Relaxed surfaces of ZnGa2GeN4 (I-42m)

Miller indices refer to the conventional cell with roughly a = 4.6 Å, c = 9.0 Å. A slab's termination, or an adsorbate's site, needn't be the most stable one. Unless it was free, the lattice is the bulk crystal's, which may come from another functional.

A (102) slab (10 Ga, 5 Ge, 20 N and 5 Zn atoms), relaxed in r2SCAN:
40
Lattice="4.5243 0 0 0 12.6689 0 0 0 20.3776" pbc="T T F"
N 1.169 1.639 6.914
N 0.978 4.799 6.895
N 1.142 11 7.045
Zn 0.205 0.019 7.1
N 1.027 7.836 7.081
Ga 0.19 3.142 7.197
Ge 0.157 6.289 7.299
Ga 0.16 9.476 7.276
Ga 2.214 1.549 8.502
N 3.265 9.507 8.546
Ge 2.215 11.068 8.524
N 3.403 3.092 8.639
Zn 2.225 4.699 8.588
N 3.396 6.341 8.607
Ga 2.244 7.881 8.63
N 3.282 12.584 8.578
N 1.022 1.574 10.137
N 1.176 11.08 10.122
Ga 4.49 12.619 10.096
Ge 4.471 3.103 10.189
N 1.022 4.632 10.241
Zn 4.503 9.437 10.189
Ga 4.49 6.256 10.281
N 1.176 7.795 10.256
N 3.403 3.114 11.739
Ga 2.244 10.994 11.748
Zn 2.225 1.508 11.79
N 3.282 6.291 11.8
N 3.265 9.368 11.831
N 3.396 12.534 11.771
Ga 2.214 4.657 11.875
Ge 2.215 7.807 11.854
Ga 0.16 9.399 13.102
Ge 0.157 12.586 13.078
Ga 0.19 3.064 13.18
Zn 0.205 6.187 13.278
N 1.142 7.875 13.333
N 1.027 11.039 13.296
N 0.978 1.407 13.483
N 1.169 4.567 13.463

A (102) slab with O added as an adsorbate (20 Ga, 10 Ge, 40 N, 1 O and 10 Zn atoms), relaxed in r2SCAN with the first 48 atoms held:
81
Lattice="9.0486 0 0 0 12.6689 0 0 0 20.3776" pbc="T T F"
N 0.978 4.799 5.645
N 5.502 4.799 5.645
N 1.169 1.639 5.664
N 5.693 1.639 5.664
Zn 0.205 0.019 5.85
Zn 4.729 0.019 5.85
N 1.027 7.836 5.831
N 5.551 7.836 5.831
N 1.142 11 5.795
N 5.666 11 5.795
Ga 0.19 3.142 5.947
Ga 4.714 3.142 5.947
Ge 0.157 6.289 6.049
Ge 4.682 6.289 6.049
Ga 0.16 9.476 6.026
Ga 4.684 9.476 6.026
Ga 2.214 1.549 7.252
Ga 6.738 1.549 7.252
Zn 2.225 4.699 7.338
Zn 6.749 4.699 7.338
N 3.265 9.507 7.296
N 7.79 9.507 7.296
Ge 2.215 11.068 7.274
Ge 6.74 11.068 7.274
N 3.282 12.584 7.328
N 7.806 12.584 7.328
N 3.403 3.092 7.389
N 7.928 3.092 7.389
N 3.396 6.341 7.357
N 7.92 6.341 7.357
Ga 2.244 7.881 7.38
Ga 6.768 7.881 7.38
Ga 4.49 12.619 8.846
Ga 9.014 12.619 8.846
N 1.022 1.574 8.887
N 5.546 1.574 8.887
Ge 4.471 3.103 8.939
Ge 8.995 3.103 8.939
Zn 4.503 9.437 8.939
Zn 9.027 9.437 8.939
N 1.176 11.08 8.872
N 5.7 11.08 8.872
N 1.022 4.632 8.991
N 5.546 4.632 8.991
Ga 4.49 6.256 9.031
Ga 9.014 6.256 9.031
N 1.176 7.795 9.006
N 5.7 7.795 9.006
N 3.36 3.112 10.398
Ga 2.285 4.67 10.45
Zn 2.238 1.486 10.508
N 7.965 3.136 10.533
N 3.287 6.307 10.529
Ga 2.247 10.991 10.495
Ga 6.757 11.015 10.508
N 3.389 12.523 10.505
N 7.898 12.571 10.539
Zn 6.659 1.571 10.638
N 7.84 6.258 10.598
Ge 2.23 7.817 10.593
Ge 6.74 7.793 10.623
N 3.272 9.372 10.581
N 7.783 9.366 10.588
Ga 6.688 4.636 10.685
Ge 0.153 12.548 11.825
Ga 0.229 2.956 11.926
Ga 0.156 9.365 11.852
Ga 4.697 9.442 11.856
Ge 4.638 12.655 11.855
Zn 0.293 6.141 12.038
N 1.021 11.003 12.038
N 5.536 11.101 12.045
Ga 4.32 3.243 12.106
Zn 4.699 6.204 12.097
N 1.168 7.85 12.088
N 5.649 7.896 12.085
N 1.372 4.441 12.153
N 5.619 4.563 12.211
N 1.031 1.337 12.253
N 5.297 1.554 12.252
O 2.604 4.255 12.921

A (102) slab with O added as an adsorbate (20 Ga, 10 Ge, 40 N, 1 O and 10 Zn atoms, net moment 2 μB), relaxed in r2SCAN with the first 48 atoms held:
81
Lattice="9.0486 0 0 0 12.6689 0 0 0 20.3776" pbc="T T F"
N 0.978 4.799 5.645
N 5.502 4.799 5.645
N 1.169 1.639 5.664
N 5.693 1.639 5.664
Zn 0.205 0.019 5.85
Zn 4.729 0.019 5.85
N 1.027 7.836 5.831
N 5.551 7.836 5.831
N 1.142 11 5.795
N 5.666 11 5.795
Ga 0.19 3.142 5.947
Ga 4.714 3.142 5.947
Ge 0.157 6.289 6.049
Ge 4.682 6.289 6.049
Ga 0.16 9.476 6.026
Ga 4.684 9.476 6.026
Ga 2.214 1.549 7.252
Ga 6.738 1.549 7.252
Zn 2.225 4.699 7.338
Zn 6.749 4.699 7.338
N 3.265 9.507 7.296
N 7.79 9.507 7.296
Ge 2.215 11.068 7.274
Ge 6.74 11.068 7.274
N 3.282 12.584 7.328
N 7.806 12.584 7.328
N 3.403 3.092 7.389
N 7.928 3.092 7.389
N 3.396 6.341 7.357
N 7.92 6.341 7.357
Ga 2.244 7.881 7.38
Ga 6.768 7.881 7.38
Ga 4.49 12.619 8.846
Ga 9.014 12.619 8.846
N 1.022 1.574 8.887
N 5.546 1.574 8.887
Ge 4.471 3.103 8.939
Ge 8.995 3.103 8.939
Zn 4.503 9.437 8.939
Zn 9.027 9.437 8.939
N 1.176 11.08 8.872
N 5.7 11.08 8.872
N 1.022 4.632 8.991
N 5.546 4.632 8.991
Ga 4.49 6.256 9.031
Ga 9.014 6.256 9.031
N 1.176 7.795 9.006
N 5.7 7.795 9.006
Ga 6.821 10.986 10.416
Zn 2.249 1.438 10.527
N 3.385 3.117 10.477
N 7.905 3.101 10.503
Ga 6.762 4.653 10.548
N 3.273 6.288 10.542
Ga 2.277 10.997 10.515
N 3.455 12.511 10.512
N 7.925 12.561 10.493
Zn 6.678 1.467 10.604
Ga 2.198 4.661 10.621
N 7.773 6.297 10.571
Ge 6.693 7.841 10.633
Ge 2.237 7.852 10.598
N 7.806 9.34 10.558
N 3.309 9.373 10.574
Ge 0.141 12.576 11.819
Ga 4.6 2.89 11.946
Ga 0.21 3.038 11.915
Ga 0.152 9.392 11.853
N 5.45 4.561 12.013
Zn 0.219 6.199 12.012
Zn 4.651 6.311 12.017
Ga 4.628 9.562 12.042
N 0.991 11.032 12.018
N 5.833 11.058 12.005
Ge 4.594 12.406 12.018
N 1.154 7.875 12.074
N 5.612 7.945 12.119
N 0.988 1.39 12.217
N 1.157 4.561 12.207
N 5.431 1.323 12.307
O 3.754 11.088 13.014

A (102) slab with O added as an adsorbate (20 Ga, 10 Ge, 40 N, 1 O and 10 Zn atoms), relaxed in r2SCAN with the first 48 atoms held:
81
Lattice="9.0486 0 0 0 12.6689 0 0 0 20.3776" pbc="T T F"
N 0.978 4.799 5.645
N 5.502 4.799 5.645
N 1.169 1.639 5.664
N 5.693 1.639 5.664
Zn 0.205 0.019 5.85
Zn 4.729 0.019 5.85
N 1.027 7.836 5.831
N 5.551 7.836 5.831
N 1.142 11 5.795
N 5.666 11 5.795
Ga 0.19 3.142 5.947
Ga 4.714 3.142 5.947
Ge 0.157 6.289 6.049
Ge 4.682 6.289 6.049
Ga 0.16 9.476 6.026
Ga 4.684 9.476 6.026
Ga 2.214 1.549 7.252
Ga 6.738 1.549 7.252
Zn 2.225 4.699 7.338
Zn 6.749 4.699 7.338
N 3.265 9.507 7.296
N 7.79 9.507 7.296
Ge 2.215 11.068 7.274
Ge 6.74 11.068 7.274
N 3.282 12.584 7.328
N 7.806 12.584 7.328
N 3.403 3.092 7.389
N 7.928 3.092 7.389
N 3.396 6.341 7.357
N 7.92 6.341 7.357
Ga 2.244 7.881 7.38
Ga 6.768 7.881 7.38
Ga 4.49 12.619 8.846
Ga 9.014 12.619 8.846
N 1.022 1.574 8.887
N 5.546 1.574 8.887
Ge 4.471 3.103 8.939
Ge 8.995 3.103 8.939
Zn 4.503 9.437 8.939
Zn 9.027 9.437 8.939
N 1.176 11.08 8.872
N 5.7 11.08 8.872
N 1.022 4.632 8.991
N 5.546 4.632 8.991
Ga 4.49 6.256 9.031
Ga 9.014 6.256 9.031
N 1.176 7.795 9.006
N 5.7 7.795 9.006
Zn 2.302 1.489 10.387
N 3.399 3.123 10.473
N 7.938 3.095 10.505
N 3.283 6.29 10.546
Ga 2.225 10.994 10.504
Ga 6.754 11.02 10.514
N 3.39 12.518 10.49
N 7.949 12.55 10.525
Zn 6.728 1.492 10.566
Ga 6.719 4.647 10.636
Ga 2.219 4.66 10.618
N 7.797 6.283 10.551
Ge 2.219 7.808 10.602
Ge 6.735 7.812 10.606
N 3.261 9.368 10.577
N 7.781 9.379 10.588
Ga 0.158 9.382 11.858
Ga 4.677 9.411 11.855
Ge 4.599 12.605 11.872
Ga 4.662 3.048 11.963
Ga 0.167 3.118 11.951
Zn 0.197 6.186 12.02
Zn 4.73 6.19 12.037
N 5.513 11.064 12.048
Ge 0.042 12.504 11.984
N 1.143 7.86 12.078
N 5.657 7.882 12.081
N 1.038 11.009 12.059
N 1.081 1.389 12.179
N 5.486 1.408 12.216
N 1.191 4.579 12.225
N 5.663 4.552 12.212
O 2.185 1.37 12.913

A (102) slab with O added as an adsorbate (20 Ga, 10 Ge, 40 N, 1 O and 10 Zn atoms), relaxed in r2SCAN with the first 48 atoms held:
81
Lattice="9.0486 0 0 0 12.6689 0 0 0 20.3776" pbc="T T F"
N 0.978 4.799 5.645
N 5.502 4.799 5.645
N 1.169 1.639 5.664
N 5.693 1.639 5.664
Zn 0.205 0.019 5.85
Zn 4.729 0.019 5.85
N 1.027 7.836 5.831
N 5.551 7.836 5.831
N 1.142 11 5.795
N 5.666 11 5.795
Ga 0.19 3.142 5.947
Ga 4.714 3.142 5.947
Ge 0.157 6.289 6.049
Ge 4.682 6.289 6.049
Ga 0.16 9.476 6.026
Ga 4.684 9.476 6.026
Ga 2.214 1.549 7.252
Ga 6.738 1.549 7.252
Zn 2.225 4.699 7.338
Zn 6.749 4.699 7.338
N 3.265 9.507 7.296
N 7.79 9.507 7.296
Ge 2.215 11.068 7.274
Ge 6.74 11.068 7.274
N 3.282 12.584 7.328
N 7.806 12.584 7.328
N 3.403 3.092 7.389
N 7.928 3.092 7.389
N 3.396 6.341 7.357
N 7.92 6.341 7.357
Ga 2.244 7.881 7.38
Ga 6.768 7.881 7.38
Ga 4.49 12.619 8.846
Ga 9.014 12.619 8.846
N 1.022 1.574 8.887
N 5.546 1.574 8.887
Ge 4.471 3.103 8.939
Ge 8.995 3.103 8.939
Zn 4.503 9.437 8.939
Zn 9.027 9.437 8.939
N 1.176 11.08 8.872
N 5.7 11.08 8.872
N 1.022 4.632 8.991
N 5.546 4.632 8.991
Ga 4.49 6.256 9.031
Ga 9.014 6.256 9.031
N 1.176 7.795 9.006
N 5.7 7.795 9.006
N 3.395 3.109 10.463
N 7.963 3.129 10.508
N 3.29 6.3 10.534
N 7.795 6.28 10.538
Ga 2.243 10.988 10.498
Ga 6.764 10.989 10.497
N 3.388 12.531 10.521
N 7.913 12.524 10.516
Zn 2.198 1.507 10.572
Zn 6.752 1.517 10.555
Ga 6.727 4.639 10.644
Ga 2.236 4.67 10.561
Ge 2.214 7.796 10.599
Ge 6.727 7.805 10.596
N 3.26 9.357 10.589
N 7.787 9.356 10.579
Ga 0.16 9.367 11.847
Ge 0.128 12.53 11.849
Ge 4.675 12.589 11.825
Ga 4.656 3.074 11.945
Ga 4.684 9.398 11.856
Ga 0.169 2.988 11.991
Zn 4.717 6.184 12.037
N 1.024 10.994 12.038
N 5.548 11.04 12.043
Zn 0.005 6.294 12.123
N 1.139 7.829 12.083
N 5.665 7.87 12.083
N 5.48 1.421 12.223
N 5.665 4.562 12.21
N 0.95 1.33 12.291
N 1.594 4.221 12.284
O 0.228 4.637 12.984

A (102) slab with O added as an adsorbate (20 Ga, 10 Ge, 40 N, 1 O and 10 Zn atoms), relaxed in r2SCAN with the first 48 atoms held:
81
Lattice="9.0486 0 0 0 12.6689 0 0 0 20.3776" pbc="T T F"
N 0.978 4.799 5.645
N 5.502 4.799 5.645
N 1.169 1.639 5.664
N 5.693 1.639 5.664
Zn 0.205 0.019 5.85
Zn 4.729 0.019 5.85
N 1.027 7.836 5.831
N 5.551 7.836 5.831
N 1.142 11 5.795
N 5.666 11 5.795
Ga 0.19 3.142 5.947
Ga 4.714 3.142 5.947
Ge 0.157 6.289 6.049
Ge 4.682 6.289 6.049
Ga 0.16 9.476 6.026
Ga 4.684 9.476 6.026
Ga 2.214 1.549 7.252
Ga 6.738 1.549 7.252
Zn 2.225 4.699 7.338
Zn 6.749 4.699 7.338
N 3.265 9.507 7.296
N 7.79 9.507 7.296
Ge 2.215 11.068 7.274
Ge 6.74 11.068 7.274
N 3.282 12.584 7.328
N 7.806 12.584 7.328
N 3.403 3.092 7.389
N 7.928 3.092 7.389
N 3.396 6.341 7.357
N 7.92 6.341 7.357
Ga 2.244 7.881 7.38
Ga 6.768 7.881 7.38
Ga 4.49 12.619 8.846
Ga 9.014 12.619 8.846
N 1.022 1.574 8.887
N 5.546 1.574 8.887
Ge 4.471 3.103 8.939
Ge 8.995 3.103 8.939
Zn 4.503 9.437 8.939
Zn 9.027 9.437 8.939
N 1.176 11.08 8.872
N 5.7 11.08 8.872
N 1.022 4.632 8.991
N 5.546 4.632 8.991
Ga 4.49 6.256 9.031
Ga 9.014 6.256 9.031
N 1.176 7.795 9.006
N 5.7 7.795 9.006
Zn 2.318 1.481 10.442
N 3.407 3.125 10.488
N 7.905 3.119 10.475
N 7.804 6.291 10.548
Ga 2.23 10.988 10.505
Ga 6.764 10.992 10.495
N 3.413 12.506 10.515
N 7.908 12.536 10.514
Zn 6.739 1.5 10.551
Ga 2.213 4.663 10.629
Ga 6.723 4.667 10.62
N 3.282 6.29 10.55
Ge 2.217 7.809 10.603
Ge 6.739 7.811 10.604
N 3.268 9.366 10.577
N 7.792 9.368 10.582
Ge 4.685 12.575 11.837
Ga 0.161 3.117 11.888
Ga 4.713 3.064 11.94
Ga 0.165 9.397 11.859
Ga 4.681 9.397 11.854
Ge 0.06 12.527 11.9
Zn 0.196 6.204 12.032
Zn 4.728 6.191 12.034
N 1.035 11.028 12.033
N 1.001 1.444 12.07
N 1.148 7.875 12.083
N 5.667 7.875 12.083
N 5.556 11.032 12.052
N 5.487 1.406 12.233
N 1.162 4.584 12.221
N 5.689 4.569 12.213
O 0.091 0.942 13.331

A (102) slab with S added as an adsorbate (20 Ga, 10 Ge, 40 N, 1 S and 10 Zn atoms), relaxed in r2SCAN with the first 48 atoms held:
81
Lattice="9.0486 0 0 0 12.6689 0 0 0 20.3776" pbc="T T F"
N 0.978 4.799 5.645
N 5.502 4.799 5.645
N 1.169 1.639 5.664
N 5.693 1.639 5.664
Zn 0.205 0.019 5.85
Zn 4.729 0.019 5.85
N 1.027 7.836 5.831
N 5.551 7.836 5.831
N 1.142 11 5.795
N 5.666 11 5.795
Ga 0.19 3.142 5.947
Ga 4.714 3.142 5.947
Ge 0.157 6.289 6.049
Ge 4.682 6.289 6.049
Ga 0.16 9.476 6.026
Ga 4.684 9.476 6.026
Ga 2.214 1.549 7.252
Ga 6.738 1.549 7.252
Zn 2.225 4.699 7.338
Zn 6.749 4.699 7.338
N 3.265 9.507 7.296
N 7.79 9.507 7.296
Ge 2.215 11.068 7.274
Ge 6.74 11.068 7.274
N 3.282 12.584 7.328
N 7.806 12.584 7.328
N 3.403 3.092 7.389
N 7.928 3.092 7.389
N 3.396 6.341 7.357
N 7.92 6.341 7.357
Ga 2.244 7.881 7.38
Ga 6.768 7.881 7.38
Ga 4.49 12.619 8.846
Ga 9.014 12.619 8.846
N 1.022 1.574 8.887
N 5.546 1.574 8.887
Ge 4.471 3.103 8.939
Ge 8.995 3.103 8.939
Zn 4.503 9.437 8.939
Zn 9.027 9.437 8.939
N 1.176 11.08 8.872
N 5.7 11.08 8.872
N 1.022 4.632 8.991
N 5.546 4.632 8.991
Ga 4.49 6.256 9.031
Ga 9.014 6.256 9.031
N 1.176 7.795 9.006
N 5.7 7.795 9.006
N 3.386 3.117 10.438
Zn 2.247 1.498 10.52
N 7.957 3.131 10.504
Ga 2.278 4.662 10.473
N 3.279 6.297 10.524
Ga 2.249 10.992 10.496
Ga 6.759 11.003 10.507
N 3.392 12.527 10.513
N 7.903 12.559 10.531
Zn 6.676 1.553 10.611
N 7.823 6.269 10.568
Ge 2.228 7.812 10.596
Ge 6.719 7.787 10.625
N 3.269 9.369 10.583
N 7.775 9.357 10.592
Ga 6.7 4.642 10.653
Ga 0.155 9.379 11.848
Ge 0.151 12.565 11.823
Ga 0.182 2.975 11.913
Ga 4.693 9.407 11.862
Ge 4.66 12.626 11.851
Zn 0.207 6.197 12.002
N 1.021 11.021 12.039
N 5.538 11.065 12.043
Ga 4.452 3.189 12.135
N 5.621 7.847 12.082
N 1.159 7.859 12.087
N 5.379 1.498 12.239
N 1.256 4.508 12.172
N 5.714 4.55 12.207
Zn 4.643 6.132 12.163
N 1.007 1.371 12.252
S 2.632 4.387 13.33

A (102) slab with S added as an adsorbate (20 Ga, 10 Ge, 40 N, 1 S and 10 Zn atoms), relaxed in r2SCAN with the first 48 atoms held:
81
Lattice="9.0486 0 0 0 12.6689 0 0 0 20.3776" pbc="T T F"
N 0.978 4.799 5.645
N 5.502 4.799 5.645
N 1.169 1.639 5.664
N 5.693 1.639 5.664
Zn 0.205 0.019 5.85
Zn 4.729 0.019 5.85
N 1.027 7.836 5.831
N 5.551 7.836 5.831
N 1.142 11 5.795
N 5.666 11 5.795
Ga 0.19 3.142 5.947
Ga 4.714 3.142 5.947
Ge 0.157 6.289 6.049
Ge 4.682 6.289 6.049
Ga 0.16 9.476 6.026
Ga 4.684 9.476 6.026
Ga 2.214 1.549 7.252
Ga 6.738 1.549 7.252
Zn 2.225 4.699 7.338
Zn 6.749 4.699 7.338
N 3.265 9.507 7.296
N 7.79 9.507 7.296
Ge 2.215 11.068 7.274
Ge 6.74 11.068 7.274
N 3.282 12.584 7.328
N 7.806 12.584 7.328
N 3.403 3.092 7.389
N 7.928 3.092 7.389
N 3.396 6.341 7.357
N 7.92 6.341 7.357
Ga 2.244 7.881 7.38
Ga 6.768 7.881 7.38
Ga 4.49 12.619 8.846
Ga 9.014 12.619 8.846
N 1.022 1.574 8.887
N 5.546 1.574 8.887
Ge 4.471 3.103 8.939
Ge 8.995 3.103 8.939
Zn 4.503 9.437 8.939
Zn 9.027 9.437 8.939
N 1.176 11.08 8.872
N 5.7 11.08 8.872
N 1.022 4.632 8.991
N 5.546 4.632 8.991
Ga 4.49 6.256 9.031
Ga 9.014 6.256 9.031
N 1.176 7.795 9.006
N 5.7 7.795 9.006
Zn 2.314 1.502 10.358
N 3.385 12.528 10.45
N 3.409 3.126 10.476
N 7.965 3.081 10.521
N 3.285 6.291 10.547
Ga 2.268 10.986 10.47
N 7.947 12.546 10.546
Zn 6.71 1.498 10.576
Ga 2.238 4.66 10.612
N 7.794 6.283 10.556
Ge 2.219 7.803 10.601
Ge 6.724 7.818 10.612
N 3.264 9.355 10.577
N 7.755 9.403 10.598
Ga 6.678 11.043 10.567
Ga 6.717 4.638 10.653
Ga 0.141 9.355 11.84
Ge 0.148 12.467 11.849
Ga 0.243 3.08 11.909
Ga 4.665 9.437 11.887
Ge 4.432 0.016 11.992
Ga 4.664 3.025 12.006
Zn 0.195 6.158 12.016
Zn 4.736 6.196 12.044
N 1.134 7.843 12.074
N 5.646 7.897 12.084
N 1.062 10.973 12.065
N 5.418 11.119 12.076
N 1.105 1.322 12.218
N 5.538 1.401 12.165
N 1.216 4.558 12.236
N 5.653 4.555 12.219
S 2.532 1.171 13.274

A (102) slab with S added as an adsorbate (20 Ga, 10 Ge, 40 N, 1 S and 10 Zn atoms), relaxed in r2SCAN with the first 48 atoms held:
81
Lattice="9.0486 0 0 0 12.6689 0 0 0 20.3776" pbc="T T F"
N 0.978 4.799 5.645
N 5.502 4.799 5.645
N 1.169 1.639 5.664
N 5.693 1.639 5.664
Zn 0.205 0.019 5.85
Zn 4.729 0.019 5.85
N 1.027 7.836 5.831
N 5.551 7.836 5.831
N 1.142 11 5.795
N 5.666 11 5.795
Ga 0.19 3.142 5.947
Ga 4.714 3.142 5.947
Ge 0.157 6.289 6.049
Ge 4.682 6.289 6.049
Ga 0.16 9.476 6.026
Ga 4.684 9.476 6.026
Ga 2.214 1.549 7.252
Ga 6.738 1.549 7.252
Zn 2.225 4.699 7.338
Zn 6.749 4.699 7.338
N 3.265 9.507 7.296
N 7.79 9.507 7.296
Ge 2.215 11.068 7.274
Ge 6.74 11.068 7.274
N 3.282 12.584 7.328
N 7.806 12.584 7.328
N 3.403 3.092 7.389
N 7.928 3.092 7.389
N 3.396 6.341 7.357
N 7.92 6.341 7.357
Ga 2.244 7.881 7.38
Ga 6.768 7.881 7.38
Ga 4.49 12.619 8.846
Ga 9.014 12.619 8.846
N 1.022 1.574 8.887
N 5.546 1.574 8.887
Ge 4.471 3.103 8.939
Ge 8.995 3.103 8.939
Zn 4.503 9.437 8.939
Zn 9.027 9.437 8.939
N 1.176 11.08 8.872
N 5.7 11.08 8.872
N 1.022 4.632 8.991
N 5.546 4.632 8.991
Ga 4.49 6.256 9.031
Ga 9.014 6.256 9.031
N 1.176 7.795 9.006
N 5.7 7.795 9.006
N 3.39 3.106 10.446
N 7.957 3.134 10.512
N 3.288 6.304 10.538
N 7.788 6.283 10.538
Ga 2.247 10.988 10.495
Ga 6.76 10.995 10.497
N 3.391 12.528 10.517
N 7.911 12.528 10.518
Zn 2.202 1.505 10.561
Zn 6.743 1.521 10.559
Ga 6.715 4.64 10.649
Ga 2.245 4.673 10.578
Ge 2.209 7.799 10.598
Ge 6.723 7.813 10.592
N 3.264 9.357 10.586
N 7.783 9.363 10.576
Ga 0.159 9.379 11.84
Ge 0.136 12.529 11.84
Ge 4.672 12.594 11.827
Ga 4.625 3.079 11.946
Ga 4.683 9.406 11.857
Ga 0.134 2.963 12.01
Zn 4.719 6.196 12.037
N 1.031 10.997 12.038
N 5.547 11.046 12.047
N 1.129 7.84 12.069
N 5.669 7.879 12.084
N 5.465 1.431 12.224
N 5.644 4.564 12.209
Zn 8.957 6.355 12.162
N 0.973 1.325 12.257
N 1.604 4.188 12.278
S 0.372 4.671 13.511

A (102) slab (20 Ga, 10 Ge, 40 N and 10 Zn atoms), relaxed in r2SCAN with the first 48 atoms held:
80
Lattice="9.0486 0 0 0 12.6689 0 0 0 20.3776" pbc="T T F"
N 0.978 4.799 5.645
N 5.502 4.799 5.645
N 1.169 1.639 5.664
N 5.693 1.639 5.664
Zn 0.205 0.019 5.85
Zn 4.729 0.019 5.85
N 1.027 7.836 5.831
N 5.551 7.836 5.831
N 1.142 11 5.795
N 5.666 11 5.795
Ga 0.19 3.142 5.947
Ga 4.714 3.142 5.947
Ge 0.157 6.289 6.049
Ge 4.682 6.289 6.049
Ga 0.16 9.476 6.026
Ga 4.684 9.476 6.026
Ga 2.214 1.549 7.252
Ga 6.738 1.549 7.252
Zn 2.225 4.699 7.338
Zn 6.749 4.699 7.338
N 3.265 9.507 7.296
N 7.79 9.507 7.296
Ge 2.215 11.068 7.274
Ge 6.74 11.068 7.274
N 3.282 12.584 7.328
N 7.806 12.584 7.328
N 3.403 3.092 7.389
N 7.928 3.092 7.389
N 3.396 6.341 7.357
N 7.92 6.341 7.357
Ga 2.244 7.881 7.38
Ga 6.768 7.881 7.38
Ga 4.49 12.619 8.846
Ga 9.014 12.619 8.846
N 1.022 1.574 8.887
N 5.546 1.574 8.887
Ge 4.471 3.103 8.939
Ge 8.995 3.103 8.939
Zn 4.503 9.437 8.939
Zn 9.027 9.437 8.939
N 1.176 11.08 8.872
N 5.7 11.08 8.872
N 1.022 4.632 8.991
N 5.546 4.632 8.991
Ga 4.49 6.256 9.031
Ga 9.014 6.256 9.031
N 1.176 7.795 9.006
N 5.7 7.795 9.006
Zn 2.225 1.507 10.541
Zn 6.749 1.508 10.542
N 3.404 3.114 10.489
N 7.927 3.115 10.488
N 7.805 6.291 10.55
Ga 2.244 10.995 10.498
Ga 6.769 10.995 10.498
N 3.397 12.534 10.521
N 7.92 12.534 10.521
Ga 2.214 4.658 10.625
Ga 6.737 4.657 10.626
N 3.283 6.291 10.551
Ge 2.216 7.808 10.604
Ge 6.74 7.808 10.603
N 3.266 9.368 10.581
N 7.79 9.368 10.581
Ge 0.157 12.585 11.828
Ge 4.684 12.586 11.827
Ga 0.19 3.065 11.93
Ga 4.713 3.067 11.931
Ga 0.161 9.399 11.852
Ga 4.685 9.401 11.852
Zn 0.204 6.187 12.028
Zn 4.73 6.188 12.029
N 1.028 11.04 12.046
N 5.553 11.04 12.047
N 1.142 7.875 12.083
N 5.666 7.876 12.082
N 0.977 1.408 12.235
N 5.501 1.41 12.233
N 1.17 4.567 12.214
N 5.693 4.567 12.215

A (102) slab (20 Ga, 10 Ge, 40 N and 10 Zn atoms), relaxed in HSE06+D4 with the first 48 atoms held:
80
Lattice="9.0486 0 0 0 12.6689 0 0 0 20.3776" pbc="T T F"
N 0.978 4.799 5.645
N 5.502 4.799 5.645
N 1.169 1.639 5.664
N 5.693 1.639 5.664
Zn 0.205 0.019 5.85
Zn 4.729 0.019 5.85
N 1.027 7.836 5.831
N 5.551 7.836 5.831
N 1.142 11 5.795
N 5.666 11 5.795
Ga 0.19 3.142 5.947
Ga 4.714 3.142 5.947
Ge 0.157 6.289 6.049
Ge 4.682 6.289 6.049
Ga 0.16 9.476 6.026
Ga 4.684 9.476 6.026
Ga 2.214 1.549 7.252
Ga 6.738 1.549 7.252
Zn 2.225 4.699 7.338
Zn 6.749 4.699 7.338
N 3.265 9.507 7.296
N 7.79 9.507 7.296
Ge 2.215 11.068 7.274
Ge 6.74 11.068 7.274
N 3.282 12.584 7.328
N 7.806 12.584 7.328
N 3.403 3.092 7.389
N 7.928 3.092 7.389
N 3.396 6.341 7.357
N 7.92 6.341 7.357
Ga 2.244 7.881 7.38
Ga 6.768 7.881 7.38
Ga 4.49 12.619 8.846
Ga 9.014 12.619 8.846
N 1.022 1.574 8.887
N 5.546 1.574 8.887
Ge 4.471 3.103 8.939
Ge 8.995 3.103 8.939
Zn 4.503 9.437 8.939
Zn 9.027 9.437 8.939
N 1.176 11.08 8.872
N 5.7 11.08 8.872
N 1.022 4.632 8.991
N 5.546 4.632 8.991
Ga 4.49 6.256 9.031
Ga 9.014 6.256 9.031
N 1.176 7.795 9.006
N 5.7 7.795 9.006
Zn 2.235 1.504 10.515
Zn 6.759 1.504 10.515
N 3.405 3.116 10.472
N 7.929 3.116 10.472
N 3.277 6.292 10.531
N 7.801 6.292 10.531
Ga 2.249 10.988 10.478
Ga 6.773 10.988 10.478
N 3.397 12.525 10.507
N 7.922 12.525 10.507
Ga 2.216 4.658 10.601
Ga 6.741 4.658 10.601
Ge 2.217 7.805 10.584
Ge 6.742 7.805 10.584
N 3.261 9.363 10.568
N 7.785 9.363 10.568
Ga 0.162 9.396 11.818
Ga 4.686 9.396 11.818
Ge 0.166 12.581 11.789
Ge 4.69 12.581 11.789
Ga 0.193 3.062 11.898
Ga 4.717 3.062 11.898
Zn 0.2 6.188 12.013
Zn 4.724 6.188 12.013
N 1.137 7.876 12.048
N 5.661 7.876 12.048
N 1.018 11.036 12.01
N 5.543 11.036 12.01
N 0.963 1.403 12.198
N 5.487 1.403 12.198
N 1.163 4.564 12.174
N 5.687 4.564 12.174
